Relaxed crystal structures

LiB13C2 (Imma), relaxed in r2SCAN:
{"group": "Imma", "cell": {"a": 5.664, "b": 10.81, "c": 8.028}, "sites": [["Li", "4e", 0, 0.25, 0.1962], ["B", "4e", 0, 0.25, 0.8641], ["B", "8h", 0, 0.0738, 0.6772], ["B", "8h", 0, 0.1667, 0.4878], ["B", "16j", 0.1604, 0.0689, 0.3408], ["B", "16j", 0.2469, 0.0717, 0.9485], ["C", "8h", 0, 0.1193, 0.8704]]}

KNaB10C2 (I4mm), relaxed in r2SCAN:
{"group": "I4mm", "cell": {"a": 5.906, "c": 7.854}, "sites": [["Na", "2a", 0, 0, 0.0037], ["K", "2a", 0, 0, 0.4968], ["B", "16e", 0.148, 0.3523, 0.2485], ["B", "4b", 0, 0.5, 0.0918], ["C", "4b", 0, 0.5, 0.3899]]}

NaLiB12C2 (Pm), relaxed in r2SCAN:
{"group": "Pm", "cell": {"a": 5.331, "b": 4.724, "c": 5.491, "beta": 116.85}, "sites": [["Li", "1b", 0.524, 0.5, 0.112], ["Na", "1b", 0.0881, 0.5, 0.5236], ["B", "1a", 0.3293, 0, 0.9887], ["B", "1a", 0.9904, 0, 0.3206], ["B", "1a", 0.0037, 0, 0.6665], ["B", "1a", 0.6625, 0, -0.0066], ["B", "2c", 0.258, 0.1819, 0.2489], ["B", "2c", 0.74, 0.1832, 0.7346], ["B", "2c", 0.0956, 0.3054, 0.9069], ["B", "2c", 0.8938, 0.3044, 0.0815], ["C", "2c", 0.505, 0.3547, 0.4894]]}

KNaB10C2 (P4/nmm), relaxed in r2SCAN:
{"group": "P4/nmm", "origin": 1, "cell": {"a": 5.899, "c": 7.852}, "sites": [["K", "2a", 0, 0, 0], ["Na", "2b", 0, 0, 0.5], ["B", "8j", 0.1479, 0.6479, 0.2426], ["B", "8j", 0.1484, 0.6484, 0.7368], ["B", "2c", 0, 0.5, 0.0837], ["B", "2c", 0, 0.5, 0.581], ["C", "2c", 0, 0.5, 0.3815], ["C", "2c", 0, 0.5, 0.8792]]}

KNaB10C2 (I4/m), relaxed in r2SCAN:
{"group": "I4/m", "cell": {"a": 8.09, "c": 8.352}, "sites": [["K", "4e", 0, 0, 0.2584], ["Na", "4d", 0, 0.5, 0.25], ["C", "8h", 0.111, 0.2362, 0], ["B", "8h", 0.4039, 0.2363, 0], ["B", "8h", 0.248, 0.3877, 0], ["B", "8h", 0.2486, 0.0861, 0], ["B", "16i", 0.2543, 0.2418, 0.1483]]}
